Relaxed point defects in CaSn2O5 (Cmcm)

Each is one defect in a periodic cell, named by the atoms that it adds and removes. Nearby atoms may have rearranged, and its site needn't be the most stable one. Unless it was free, the lattice is the bulk crystal's, which may come from another functional.

One interstitial Ca atom (Ca11O50Sn20, charge +2), relaxed in r2SCAN:
81
Lattice="0 0 -10.7304 0 10.7681 0 9.8678 5.384 0" pbc="T T T"
O 5.911 8.671 -10.183
O 7.886 14.054 -10.183
O 3.948 3.28 -10.145
Sn 1.967 3.921 -10.055
Sn 5.921 3.968 -10.069
O 9.852 8.663 -10.148
O 1.965 8.753 -10.119
Sn 3.973 9.31 -10.143
Sn 7.878 9.35 -10.07
Sn 9.824 14.692 -10.144
O 1.956 5.86 -9.587
O 5.917 5.901 -9.575
O 7.868 11.283 -9.576
O 0.243 0.475 -9.544
O 3.68 11.245 -9.545
O 1.966 3.133 -8.061
O 5.991 3.292 -8.062
Ca 1.965 7.367 -8.065
Ca 5.836 7.476 -8.061
Ca 9.715 7.51 -8.06
O 0.087 8.75 -8.055
O 7.809 8.676 -8.062
O 3.841 8.753 -8.056
Ca 1.967 10.583 -8.069
Ca 4.084 12.896 -8.06
Ca 7.96 12.858 -8.062
O 0.261 0.471 -6.578
O 3.67 11.241 -6.58
O 1.968 5.859 -6.54
O 5.925 5.902 -6.546
O 7.88 11.285 -6.547
Sn 1.967 3.922 -6.065
Sn 5.922 3.969 -6.054
Sn 7.877 9.352 -6.054
O 3.948 3.28 -5.975
O 1.964 8.723 -5.97
O 9.851 8.663 -5.973
Sn 3.974 9.309 -5.976
Sn 9.823 14.691 -5.977
O 5.914 8.673 -5.944
O 7.883 14.055 -5.944
O 7.9 7.443 -4.86
O 5.899 12.827 -4.861
O 1.966 2.092 -4.797
O 3.934 7.465 -4.807
O 9.865 12.846 -4.807
Sn 0.006 1.439 -4.705
Sn 1.966 6.773 -4.689
Sn 5.927 6.785 -4.691
Sn 3.925 12.208 -4.707
Sn 7.871 12.169 -4.691
O 1.965 4.847 -4.221
O 5.902 4.854 -4.211
O 7.889 10.238 -4.21
O 4.056 10.286 -4.206
O 9.738 15.669 -4.207
Ca 1.966 3.298 -2.701
Ca 5.905 3.289 -2.697
O 1.965 7.501 -2.695
O 5.917 7.484 -2.693
O 9.862 7.489 -2.696
Ca 3.953 8.694 -2.696
Ca 7.893 8.673 -2.697
O 3.935 12.872 -2.698
O 7.88 12.869 -2.693
Ca 9.845 14.077 -2.697
O 1.978 4.834 -1.175
O 5.904 4.855 -1.182
O 7.906 10.239 -1.181
O 4.053 10.287 -1.184
O 9.753 15.668 -1.185
Sn 0.004 1.441 -0.688
Sn 1.966 6.757 -0.712
Sn 5.924 6.785 -0.698
Sn 3.927 12.212 -0.689
Sn 7.875 12.171 -0.698
O 1.965 2.091 -0.594
O 0.009 7.463 -0.583
O 3.922 7.465 -0.581
O 7.898 7.445 -0.533
O 5.9 12.83 -0.534
